Relaxed structures from a DFT study of an O vacancy holding one H in amorphous In-Ga-Zn oxide (In:Ga:Zn = 3:2:1)

They can include metastable forms and reference structures, such as a clean host or a free molecule. Learned potentials proposed many of the starting structures, and made any amorphous part.

A periodic cell (Ga24HIn36O101Zn12, charge +1), relaxed in r2SCAN:
174
Lattice="12.9798 0 0 0 12.9798 0 0 0 12.9798" pbc="T T T"
O 2.377 3.312 0.033
Ga 0.206 7.494 0.03
In 1.596 10.86 0.01
O 1.858 6.716 0.139
O 3.673 11.218 0.15
O 4.506 4.986 0.275
Ga 10.061 1.18 0.399
In 8.085 3.393 0.525
In 8.212 7.604 0.574
O 0.462 9.224 0.599
O 8.228 1.199 0.701
In 4.587 2.951 0.738
In 10.94 5.091 0.731
O 4.282 8.571 0.857
O 11.29 12.896 0.916
Zn 4.086 0.02 1.089
O 10.226 2.927 1.115
Ga 0.985 3.796 1.146
O 8.909 5.48 1.138
O 12.009 6.866 1.265
In 9.949 10.89 1.276
Ga 5.713 5.807 1.498
In 0.334 0.439 1.57
Zn 2.861 7.483 1.618
Ga 4.637 10.175 1.658
O 9.363 8.769 1.894
O 0.833 11.427 1.892
O 6.713 4.15 2.022
O 2.474 0.465 2.147
O 5.454 1.51 2.089
O 0.161 2.41 2.05
O 5.386 11.861 2.078
In 7.113 0.203 2.229
O 1.534 4.92 2.545
O 4.266 6.325 2.618
O 6.932 6.835 2.615
O 8.466 11.639 2.557
O 3.935 3.455 2.74
In 0.03 9.51 2.675
O 11.445 4.819 2.913
O 11.189 10.595 2.899
O 1.519 7.893 2.99
O 3.203 10.386 2.959
In 11.384 2.788 3.107
In 0.03 6.307 3.078
O 5.822 9.549 3.16
In 8.174 5.224 3.266
Ga 3.208 4.997 3.374
Zn 6.137 2.851 3.542
Ga 1.82 11.842 3.502
O 10.405 1.001 3.604
In 3.373 1.645 3.585
Ga 10.046 8.19 3.552
O 0.198 0.113 3.919
O 11.877 8.041 3.9
In 7.647 10.29 3.915
In 5.593 7.643 3.982
O 7.5 1.327 4.099
In 4.659 11.324 4.197
In 11.287 12.151 4.202
O 9.459 6.537 4.288
O 9.328 3.652 4.416
O 0.898 10.453 4.423
O 3.079 12.727 4.649
Ga 9.154 1.784 4.697
In 2.439 9.029 4.657
Zn 10.87 5.235 4.845
O 9.123 9.209 4.812
O 6.668 4.375 4.866
O 3.822 7.519 4.924
O 6.517 11.79 4.853
O 4.932 1.905 4.98
O 1.975 2.313 5.113
O 3.187 4.809 5.221
O 12.869 5.643 5.194
Ga 0.45 1.292 5.315
O 12.223 2.703 5.262
O 6.504 8.351 5.749
Zn 12.603 7.572 5.764
O 3.914 10.207 5.796
In 6.381 0.538 5.957
In 1.195 4.161 6.006
Zn 8.4 7.838 6.108
In 5.044 3.684 6.194
O 1.424 8.004 6.247
O 10.925 12.085 6.224
Zn 3.051 1.076 6.398
In 8.255 4.159 6.386
O 9.637 1.677 6.49
In 3.379 6.549 6.649
O 10.427 4.741 6.762
O 6.816 2.345 6.891
O 11.001 7.72 6.865
O 0.904 0.506 6.951
O 7.982 6.142 7
O 7.839 12.344 7.239
O 4.527 12.97 7.221
In 11.334 2.905 7.272
Ga 5.653 8.655 7.337
Ga 4.164 11.166 7.319
Ga 9.56 0.016 7.525
O 3.733 2.67 7.48
O 5.1 5.351 7.528
Zn 1.503 9.271 7.637
O 2.027 5.365 7.655
O 8.557 9.304 7.717
O 0.424 3.152 7.814
In 10.634 9.609 7.776
In 12.409 12.155 7.782
Ga 10.752 6.202 7.903
O 3.947 8.159 7.877
O 5.765 10.419 7.945
O 12.718 10.106 8.105
Ga 7.553 10.836 8.237
Ga 6.68 5.953 8.33
O 2.644 10.734 8.264
O 11.601 1.117 8.526
O 8.054 3.852 8.526
Ga 7.363 2.143 8.664
O 10.33 11.614 8.669
O 6.475 7.776 8.765
Zn 4.301 1.102 8.937
Ga 0.677 1.615 8.89
In 2.881 3.909 8.954
Zn 0.932 6.352 9.004
O 8.844 1.073 9.054
O 12.113 5.828 9.056
O 9.582 6.581 9.302
O 1.471 8.16 9.342
O 10.733 3.458 9.514
O 0.654 12.702 9.525
O 2.492 1.839 9.56
O 5.994 1.567 9.692
In 8.245 8.26 9.75
O 10.691 8.972 9.818
Ga 2.165 11.671 9.761
Ga 10.338 1.707 9.863
In 3.471 8.439 9.897
O 7.136 5.677 10.147
O 7.932 10.419 10.064
In 9.044 4.691 10.23
O 1.42 4.918 10.345
In 12.855 9.427 10.285
O 3.719 12.465 10.276
O 4.03 4.165 10.632
Zn 10.097 10.834 10.612
O 0.153 2.12 10.727
In 12.407 4.263 10.729
Ga 10.699 7.21 10.847
O 4.777 9.617 10.988
O 1.754 10.323 10.962
O 4.243 6.995 11.222
O 11.935 11.052 11.283
In 12.385 0.062 11.376
In 5.715 5.055 11.442
O 12.434 7.657 11.357
O 10.538 1.052 11.54
O 10.674 5.413 11.539
Ga 4.59 11.388 11.491
Zn 5.993 1.233 11.584
In 2.257 1.709 11.643
H 8.741 3.51 11.65
O 9.094 7.811 11.651
In 2.773 5.334 11.926
Ga 7.451 10.785 11.877
O 6.221 12.174 11.873
O 6.325 3.098 12.343
Ga 5.293 8.229 12.309
O 9.184 11.134 12.379
O 1.145 0.073 12.543
O 4.157 1.238 12.495
O 6.84 9.288 12.775
O 12.75 4.378 12.889
O 6.408 6.668 12.904

A periodic cell (Ga24HIn36O101Zn12, charge +1), relaxed in HSE06:
174
Lattice="12.9798 0 0 0 12.9798 0 0 0 12.9798" pbc="T T T"
O 2.376 3.335 0.007
Ga 0.221 7.541 0.038
In 1.645 10.884 0.045
O 1.865 6.747 0.115
O 3.706 11.238 0.183
O 4.506 4.971 0.286
Ga 10.124 1.243 0.358
In 8.087 3.373 0.533
In 8.247 7.506 0.459
O 0.484 9.271 0.629
O 11.576 0.195 0.711
O 8.311 1.184 0.75
In 10.946 5.117 0.734
In 4.575 2.942 0.751
O 4.298 8.594 0.862
Zn 4.148 0.057 1.096
O 10.224 2.982 1.098
O 8.919 5.49 1.13
Ga 1.014 3.803 1.166
O 12.047 6.866 1.265
In 9.726 10.637 1.33
Ga 5.713 5.795 1.516
In 0.511 0.526 1.566
Zn 2.865 7.486 1.612
Ga 4.611 10.179 1.707
O 2.579 0.845 1.926
O 9.361 8.616 1.865
O 0.946 11.503 1.938
O 5.551 1.528 2.032
O 6.747 4.151 2.019
O 0.214 2.462 2.14
O 5.366 11.867 2.144
In 7.144 0.189 2.23
O 1.578 4.946 2.539
O 4.256 6.344 2.62
O 8.385 11.549 2.627
O 6.901 6.793 2.673
In 12.97 9.501 2.658
O 4.02 3.482 2.783
O 11.203 10.688 2.753
O 11.448 4.823 2.917
O 1.5 7.888 2.989
O 3.171 10.328 3.005
In 11.386 2.791 3.065
In 0.042 6.293 3.074
O 5.789 9.541 3.194
In 8.157 5.205 3.271
Ga 3.234 5.008 3.394
O 10.387 1.016 3.543
Zn 6.11 2.831 3.532
In 3.312 1.702 3.608
Ga 10.004 8.105 3.559
Ga 1.698 11.747 3.642
O 0.188 0.1 3.924
O 11.843 8.038 3.868
In 5.58 7.64 3.999
O 7.497 1.263 4.122
In 7.544 10.279 4.064
In 11.257 12.172 4.139
In 4.578 11.345 4.209
O 9.444 6.484 4.304
O 9.304 3.643 4.421
O 0.801 10.352 4.453
O 2.992 12.744 4.529
Ga 9.149 1.778 4.673
In 2.423 8.972 4.662
Zn 10.882 5.197 4.843
O 9.094 9.18 4.768
O 6.655 4.319 4.877
O 4.893 1.876 4.981
O 3.836 7.505 4.972
O 6.403 11.747 4.958
O 1.943 2.33 5.134
O 12.187 2.687 5.248
O 3.181 4.808 5.24
O 12.886 5.639 5.186
Ga 0.419 1.295 5.309
Zn 12.601 7.58 5.737
O 6.502 8.396 5.757
O 3.784 10.266 5.804
In 6.344 0.541 5.958
In 1.205 4.176 6.026
Zn 8.392 7.832 6.122
In 5.04 3.656 6.206
O 10.954 12.125 6.162
O 1.415 8.005 6.264
In 8.251 4.148 6.372
Zn 2.966 1.087 6.462
O 9.641 1.672 6.456
In 3.406 6.529 6.691
O 10.462 4.741 6.768
O 10.991 7.725 6.839
O 0.915 0.466 6.895
O 6.786 2.326 6.892
O 7.952 6.118 6.967
In 11.336 2.891 7.247
O 7.843 12.336 7.202
O 4.458 12.961 7.222
Ga 4.15 11.147 7.346
Ga 5.693 8.641 7.383
Ga 9.563 0.006 7.463
O 3.715 2.681 7.502
O 5.119 5.346 7.507
O 2.013 5.377 7.683
Zn 1.498 9.273 7.658
O 8.578 9.317 7.692
O 0.425 3.131 7.812
In 10.659 9.607 7.761
In 12.411 12.172 7.776
Ga 10.74 6.213 7.886
O 3.995 8.13 7.91
O 5.776 10.418 7.94
O 12.722 10.127 8.105
Ga 7.571 10.84 8.211
Ga 6.689 5.945 8.334
O 2.682 10.684 8.355
O 11.623 1.135 8.496
O 8.121 3.804 8.485
Ga 7.383 2.123 8.641
O 10.339 11.61 8.59
O 6.55 7.768 8.783
Zn 4.296 1.102 8.948
O 8.867 1.059 8.997
Ga 0.634 1.627 8.971
In 2.844 3.904 8.973
Zn 0.911 6.359 9.051
O 12.035 6.028 9.171
O 9.528 6.535 9.253
O 1.477 8.173 9.368
O 10.772 3.461 9.511
O 0.646 12.721 9.514
O 2.468 1.863 9.596
O 6.011 1.561 9.672
In 8.328 8.281 9.733
Ga 10.349 1.704 9.818
O 10.683 8.948 9.771
Ga 2.14 11.689 9.795
In 3.464 8.466 9.908
O 7.985 10.444 10.04
O 7.108 5.562 10.121
In 9.05 4.664 10.212
In 12.849 9.465 10.291
O 3.701 12.481 10.3
O 1.375 4.908 10.366
O 4.01 4.231 10.612
Zn 10.084 10.848 10.583
Ga 10.793 7.13 10.728
O 0.122 2.105 10.788
In 12.404 4.214 10.806
O 4.757 9.639 11.001
O 1.722 10.35 11.001
O 4.24 7.025 11.231
O 11.898 11.095 11.204
O 12.428 7.736 11.391
In 12.343 0.078 11.534
O 10.458 1.04 11.481
In 5.709 5.038 11.459
O 10.699 5.381 11.534
Ga 4.587 11.406 11.502
Zn 6.006 1.256 11.564
H 8.749 3.507 11.643
O 9.165 7.743 11.59
In 2.292 1.685 11.669
Ga 7.451 10.771 11.844
In 2.771 5.346 11.927
O 6.235 12.158 11.865
Ga 5.293 8.236 12.309
O 6.343 3.11 12.352
O 9.171 11.093 12.423
O 1.227 0.037 12.504
O 4.207 1.266 12.463
O 6.896 9.225 12.686
O 12.747 4.361 12.936
O 6.397 6.644 12.917

A periodic cell (Ga24HIn36O101Zn12, net moment 1 μB), relaxed in r2SCAN:
174
Lattice="12.9798 0 0 0 12.9798 0 0 0 12.9798" pbc="T T T"
O 2.361 3.289 0.015
O 1.861 6.752 0.079
O 3.598 11.237 0.151
O 4.498 4.983 0.296
In 8.284 7.544 0.436
O 0.448 9.262 0.595
Ga 10.094 1.096 0.703
In 4.59 2.947 0.739
In 8.081 3.335 0.686
In 10.961 5.057 0.716
O 4.272 8.577 0.831
O 8.237 1.151 0.898
Zn 4.072 0.04 1.061
O 8.915 5.42 1.097
O 10.184 2.907 1.239
Ga 0.955 3.709 1.152
O 12.063 6.818 1.217
In 9.855 10.793 1.309
O 11.221 12.794 1.294
Ga 5.714 5.804 1.527
In 0.315 0.448 1.563
Zn 2.865 7.47 1.579
Ga 4.567 10.163 1.67
O 2.452 0.8 1.85
O 9.39 8.667 1.815
O 0.887 11.461 1.935
O 5.452 1.499 2.1
O 0.053 2.399 2.102
O 6.702 4.162 2.074
O 5.307 11.857 2.073
In 7.064 0.124 2.362
O 1.566 4.877 2.496
O 4.252 6.355 2.617
O 6.931 6.816 2.648
In 0.042 9.447 2.656
O 8.422 11.542 2.657
O 4.029 3.505 2.77
O 11.454 4.83 2.919
O 11.164 10.429 2.874
In 0.064 6.259 3.048
O 1.547 7.85 2.978
O 3.152 10.328 2.98
In 11.314 2.803 3.236
O 5.774 9.557 3.159
In 8.181 5.234 3.281
Ga 3.214 5.011 3.379
In 3.322 1.68 3.486
Ga 10.084 8.199 3.501
Zn 6.083 2.845 3.561
Ga 1.695 11.747 3.617
O 10.382 0.94 3.791
O 11.909 7.969 3.861
O 0.16 0.053 3.959
In 5.605 7.647 3.983
In 7.571 10.22 4.073
In 11.24 12.026 4.143
O 7.439 1.33 4.157
In 4.602 11.344 4.173
O 9.328 3.623 4.331
O 9.479 6.546 4.269
O 0.842 10.337 4.463
O 3.004 12.754 4.476
In 2.467 8.976 4.659
Ga 9.088 1.77 4.769
O 9.182 9.2 4.78
O 6.461 11.824 4.826
O 6.658 4.33 4.867
Zn 10.919 5.287 4.854
O 4.814 1.838 4.996
O 1.925 2.395 4.974
O 3.876 7.512 4.973
Ga 0.434 1.357 5.241
O 3.201 4.848 5.23
O 12.934 5.639 5.185
O 12.147 2.686 5.312
Zn 12.652 7.579 5.733
O 6.59 8.475 5.675
O 3.823 10.296 5.78
In 6.346 0.532 6.007
In 1.229 4.165 6.044
Zn 8.477 7.79 6.05
O 11.13 11.459 6.128
In 5.002 3.69 6.172
Zn 3.091 1.105 6.294
In 8.301 4.135 6.333
O 1.465 7.996 6.272
O 9.405 1.925 6.584
O 10.478 4.779 6.73
In 3.434 6.564 6.71
O 1.066 0.559 6.826
O 11.023 7.756 6.777
O 6.638 2.378 6.898
O 7.915 6.123 6.873
O 4.48 12.945 7.241
Ga 4.257 11.101 7.35
O 7.845 12.566 7.27
O 3.593 2.717 7.399
In 11.261 2.865 7.427
Ga 5.873 8.668 7.371
In 10.639 9.747 7.531
In 12.574 12.172 7.492
O 5.083 5.288 7.625
O 8.559 9.286 7.631
O 2.035 5.396 7.693
Zn 1.512 9.272 7.656
O 0.412 3.119 7.801
Ga 10.791 6.254 7.841
O 4.106 8.203 7.835
Ga 9.524 0.303 7.886
O 5.934 10.463 7.88
O 11.356 0.804 8.092
O 12.758 10.178 8.112
Ga 7.813 10.95 8.23
O 2.751 10.651 8.335
O 7.884 3.98 8.441
Ga 6.771 5.826 8.356
Ga 7.172 2.276 8.64
O 9.784 11.535 8.648
Ga 0.884 1.642 8.812
O 6.565 7.675 8.768
Zn 4.254 1.025 8.945
In 3.003 3.972 8.962
Zn 0.951 6.364 9.075
O 8.685 1.344 9.236
O 12.064 6.12 9.163
O 9.544 6.526 9.186
O 0.695 12.761 9.336
O 10.812 3.522 9.394
O 1.538 8.172 9.35
O 2.578 1.9 9.613
O 10.681 8.975 9.641
O 5.852 1.699 9.722
In 8.352 8.266 9.665
Ga 2.128 11.656 9.73
In 3.551 8.42 9.835
In 9.144 4.601 10.102
O 7.871 10.343 10.084
O 7.236 5.608 10.229
In 12.773 9.489 10.209
O 1.396 4.875 10.347
O 3.635 12.489 10.335
O 0.154 2.079 10.584
Zn 9.999 10.763 10.556
O 4.067 4.208 10.671
In 12.372 4.151 10.683
Ga 10.798 7.113 10.67
O 4.746 9.634 11
O 1.616 10.391 10.953
In 12.239 0.208 11.068
Ga 8.816 1.428 11.056
O 11.818 11.197 11.076
O 4.3 6.995 11.206
H 8.762 3.149 11.428
O 12.409 7.765 11.351
In 5.752 5.092 11.481
O 10.666 5.349 11.514
Ga 4.545 11.391 11.508
Zn 6.066 1.233 11.594
O 9.215 7.788 11.561
In 2.264 1.625 11.684
O 10.438 1.042 11.816
In 2.755 5.3 11.94
Ga 7.419 10.739 11.867
O 6.193 12.138 11.876
Ga 5.304 8.226 12.302
O 6.409 3.136 12.404
O 9.144 11.117 12.398
O 0.94 0.088 12.459
O 4.223 1.26 12.456
O 6.867 9.221 12.749
O 12.721 4.251 12.868
O 6.417 6.65 12.939
Ga 0.208 7.538 12.967
In 1.51 10.938 12.956

A periodic cell (Ga24HIn36O101Zn12, net moment 1 μB), relaxed in HSE06:
174
Lattice="12.9798 0 0 0 12.9798 0 0 0 12.9798" pbc="T T T"
O 2.346 3.292 0.006
O 1.867 6.758 0.055
O 3.594 11.249 0.166
O 4.503 4.975 0.294
In 8.303 7.534 0.39
O 0.464 9.264 0.609
Ga 10.098 1.112 0.691
In 8.08 3.344 0.689
In 10.96 5.053 0.717
In 4.608 2.953 0.75
O 4.276 8.596 0.843
O 8.244 1.165 0.893
Zn 4.066 0.048 1.087
O 8.918 5.421 1.089
O 10.174 2.915 1.236
Ga 0.945 3.703 1.156
O 12.082 6.795 1.199
In 9.837 10.788 1.312
O 11.233 12.821 1.27
Ga 5.714 5.8 1.543
In 0.315 0.449 1.571
Zn 2.861 7.468 1.574
Ga 4.552 10.174 1.694
O 9.398 8.652 1.781
O 2.449 0.808 1.878
O 0.893 11.472 1.932
O 5.465 1.503 2.091
O 0.049 2.392 2.104
O 6.711 4.155 2.082
O 5.302 11.859 2.103
In 7.063 0.136 2.331
O 1.567 4.879 2.487
O 4.236 6.347 2.613
O 8.377 11.533 2.615
O 6.898 6.782 2.707
In 0.029 9.453 2.655
O 4.021 3.494 2.768
O 11.483 4.812 2.905
O 11.166 10.469 2.854
In 0.067 6.261 3.034
O 1.534 7.856 2.977
O 3.15 10.334 3.001
In 11.313 2.793 3.23
O 5.761 9.551 3.176
In 8.172 5.22 3.288
Ga 3.211 5.002 3.377
In 3.308 1.689 3.507
Ga 10.057 8.163 3.473
Zn 6.089 2.824 3.572
Ga 1.698 11.749 3.616
O 10.394 0.925 3.808
O 11.889 7.971 3.828
O 0.169 0.057 3.97
In 5.583 7.653 4.003
In 7.551 10.237 4.04
O 7.443 1.291 4.155
O 9.493 6.514 4.233
In 4.589 11.342 4.197
In 11.273 12.024 4.159
O 9.336 3.608 4.303
O 0.835 10.337 4.439
O 3.005 12.755 4.475
In 2.447 8.974 4.669
O 9.125 9.171 4.72
Ga 9.087 1.766 4.757
Zn 10.934 5.273 4.834
O 6.688 4.282 4.89
O 6.44 11.787 4.872
O 4.811 1.839 4.999
O 1.922 2.401 4.994
O 3.85 7.509 4.976
O 3.207 4.84 5.229
O 12.951 5.643 5.169
Ga 0.432 1.363 5.254
O 12.14 2.681 5.303
Zn 12.642 7.59 5.708
O 6.556 8.438 5.703
O 3.797 10.298 5.791
In 6.347 0.519 6.006
In 1.242 4.184 6.042
Zn 8.453 7.81 6.053
O 11.17 11.426 6.125
In 5.02 3.67 6.193
Zn 3.09 1.106 6.307
In 8.332 4.13 6.328
O 1.443 8.024 6.277
O 9.386 1.961 6.57
O 10.502 4.785 6.719
In 3.469 6.548 6.712
O 1.055 0.55 6.827
O 11.022 7.774 6.768
O 6.607 2.338 6.921
O 7.952 6.113 6.865
O 4.474 12.938 7.249
O 7.854 12.566 7.264
O 3.603 2.721 7.426
In 11.269 2.872 7.41
Ga 5.872 8.661 7.398
Ga 4.253 11.096 7.357
In 10.655 9.753 7.544
In 12.57 12.176 7.501
O 5.123 5.303 7.575
O 8.577 9.302 7.615
O 2.053 5.402 7.697
Zn 1.511 9.266 7.69
O 0.425 3.107 7.781
Ga 10.785 6.27 7.823
Ga 9.518 0.312 7.884
O 4.118 8.173 7.863
O 5.933 10.458 7.883
O 11.342 0.812 8.03
O 12.761 10.194 8.143
Ga 7.82 10.952 8.217
Ga 6.799 5.824 8.341
O 7.899 3.967 8.416
O 2.758 10.653 8.355
Ga 7.174 2.275 8.644
O 9.79 11.545 8.635
Ga 0.876 1.645 8.824
O 6.609 7.669 8.768
Zn 4.259 1.038 8.948
In 2.966 3.963 8.973
Zn 0.947 6.368 9.086
O 8.685 1.343 9.235
O 12.051 6.182 9.155
O 9.54 6.522 9.171
O 0.689 12.771 9.337
O 10.834 3.548 9.371
O 1.557 8.172 9.383
O 2.567 1.907 9.636
In 8.387 8.281 9.648
O 10.674 8.987 9.633
O 5.859 1.702 9.732
Ga 2.122 11.661 9.736
In 3.562 8.398 9.852
In 9.154 4.604 10.077
O 7.88 10.347 10.07
O 7.226 5.553 10.211
In 12.758 9.512 10.226
O 1.372 4.869 10.355
O 3.618 12.496 10.356
Zn 9.993 10.781 10.548
O 0.136 2.071 10.579
O 4.055 4.264 10.647
Ga 10.821 7.096 10.645
In 12.365 4.128 10.706
Ga 8.837 1.448 11.048
O 4.712 9.638 11.017
O 1.579 10.425 10.97
In 12.255 0.208 11.099
O 11.806 11.219 11.07
O 4.328 7.004 11.222
H 8.768 3.168 11.409
O 12.396 7.8 11.361
In 5.749 5.106 11.486
O 10.678 5.34 11.5
O 9.226 7.764 11.53
Ga 4.533 11.394 11.518
Zn 6.057 1.241 11.6
In 2.275 1.62 11.698
O 10.451 1.055 11.808
In 2.747 5.283 11.948
Ga 7.417 10.734 11.852
O 6.186 12.122 11.877
Ga 5.304 8.234 12.318
O 6.417 3.154 12.412
O 9.136 11.1 12.404
O 0.951 0.104 12.471
O 4.22 1.276 12.479
O 6.884 9.199 12.708
O 12.702 4.222 12.875
O 6.424 6.646 12.968
Ga 0.215 7.549 12.963
In 1.517 10.941 12.971

A periodic cell (Ga24HIn36O101Zn12, charge -1), relaxed in r2SCAN:
174
Lattice="12.9798 0 0 0 12.9798 0 0 0 12.9798" pbc="T T T"
O 6.395 6.707 0.009
O 2.368 3.315 0.053
O 1.872 6.68 0.123
O 3.622 11.206 0.103
O 4.556 4.953 0.301
Ga 10.026 1.169 0.46
In 8.024 3.346 0.544
O 0.516 9.22 0.545
In 8.254 7.607 0.569
In 4.563 2.911 0.731
O 8.193 1.175 0.757
In 10.948 5.135 0.751
O 4.238 8.577 0.844
O 10.138 2.957 1.137
Ga 0.939 3.78 1.145
O 11.151 12.862 1.088
Zn 4.028 12.958 1.068
O 12.08 6.89 1.256
In 9.89 10.899 1.291
O 9.072 5.757 1.377
In 0.225 0.422 1.527
Ga 5.733 5.796 1.556
Zn 2.85 7.473 1.603
Ga 4.621 10.167 1.633
O 0.809 11.427 1.835
O 9.328 8.804 1.919
O 0.055 2.398 2.013
O 5.354 11.86 2.027
O 2.414 0.495 2.083
O 5.423 1.494 2.117
O 6.762 4.165 2.056
In 7.083 0.174 2.287
O 1.54 4.898 2.528
O 4.243 6.332 2.61
In 0.052 9.48 2.616
O 8.427 11.609 2.601
O 3.983 3.482 2.734
O 6.908 6.811 2.706
O 11.203 10.512 2.837
O 11.512 4.821 2.914
O 3.189 10.403 2.927
O 1.539 7.895 2.989
In 11.3 2.789 3.144
In 0.058 6.303 3.084
O 5.801 9.568 3.135
In 8.233 5.262 3.31
Ga 3.203 4.992 3.364
Ga 1.808 11.861 3.428
In 3.411 1.642 3.51
Ga 10.078 8.206 3.544
Zn 6.16 2.857 3.55
O 0.168 0.092 3.84
O 10.44 0.915 3.803
O 11.91 8.028 3.895
In 5.563 7.672 3.977
In 7.63 10.241 3.976
O 7.489 1.339 4.106
In 4.66 11.345 4.159
In 11.329 11.998 4.216
O 9.403 3.629 4.268
O 9.507 6.572 4.374
O 0.894 10.471 4.366
O 3.085 12.742 4.558
Ga 9.131 1.792 4.728
In 2.434 9.068 4.655
O 9.179 9.228 4.816
O 6.517 11.822 4.811
O 1.962 2.384 4.941
O 6.723 4.312 4.895
Zn 10.919 5.228 4.87
O 3.805 7.545 4.918
O 4.919 1.878 4.963
Ga 0.459 1.348 5.157
O 3.215 4.84 5.212
O 12.925 5.638 5.206
O 12.19 2.702 5.253
O 6.57 8.435 5.66
Zn 12.612 7.562 5.772
O 3.926 10.242 5.756
In 6.401 0.535 5.994
In 1.237 4.135 6.01
Zn 8.455 7.779 6.062
In 5.032 3.661 6.17
O 1.433 8.032 6.248
O 11.163 11.368 6.157
Zn 3.039 1.034 6.297
In 8.311 4.09 6.417
O 9.377 1.999 6.547
In 3.371 6.575 6.641
O 1.063 0.465 6.684
O 10.464 4.723 6.773
O 7.928 6.108 6.913
O 11.043 7.705 6.892
O 6.655 2.349 6.959
O 4.516 12.958 7.195
In 11.307 2.794 7.329
Ga 5.781 8.697 7.295
Ga 4.247 11.134 7.311
O 7.871 12.502 7.26
O 3.607 2.675 7.376
In 12.619 12.148 7.473
O 5.005 5.275 7.613
In 10.637 9.701 7.601
O 0.443 3.038 7.741
O 2.036 5.365 7.657
O 8.559 9.221 7.676
Zn 1.514 9.266 7.669
O 4.013 8.223 7.786
Ga 9.5 0.229 7.925
Ga 10.766 6.177 7.92
O 5.906 10.466 7.871
O 11.31 0.733 7.981
O 12.753 10.166 8.16
O 2.667 10.759 8.2
Ga 7.796 10.89 8.25
Ga 6.699 5.826 8.322
O 7.764 4.04 8.529
Ga 7.202 2.275 8.72
O 6.45 7.695 8.68
O 9.764 11.465 8.696
Zn 4.27 1.043 8.885
Ga 0.908 1.728 8.918
In 3.116 4.008 8.922
Zn 0.973 6.351 9.042
O 12.137 5.871 9.095
O 8.71 1.302 9.244
O 9.565 6.506 9.303
O 0.697 12.831 9.323
O 10.99 3.253 9.406
O 1.554 8.155 9.352
O 2.63 1.937 9.625
O 5.863 1.617 9.722
In 8.209 8.182 9.688
O 10.704 8.954 9.73
Ga 2.138 11.692 9.676
In 3.592 8.346 9.819
O 7.802 10.268 10.095
O 7.105 5.848 10.214
In 12.803 9.467 10.238
O 3.692 12.449 10.243
O 1.481 4.888 10.335
Ga 9.701 2.336 10.442
In 8.9 4.738 10.456
Zn 10.012 10.749 10.587
O 0.226 2.122 10.677
O 4.146 4.217 10.656
In 12.408 4.266 10.679
Ga 10.707 7.221 10.791
O 1.646 10.421 10.897
O 4.761 9.593 10.977
In 12.291 0.178 11.114
O 11.855 11.17 11.12
O 4.266 6.984 11.244
O 12.436 7.701 11.332
Ga 4.552 11.359 11.453
Zn 5.933 1.154 11.579
O 10.51 1.152 11.627
In 5.842 5.014 11.555
O 10.695 5.439 11.552
O 9.102 7.819 11.623
In 2.215 1.697 11.685
O 6.185 12.14 11.839
In 2.831 5.323 11.92
Ga 7.412 10.734 11.871
Ga 5.29 8.216 12.335
O 6.275 2.945 12.357
H 8.045 4.772 12.382
O 9.143 11.105 12.373
O 0.981 0.09 12.472
O 4.09 1.192 12.506
O 6.796 9.298 12.843
O 12.724 4.35 12.864
In 1.534 10.921 12.915
Ga 0.24 7.493 12.961
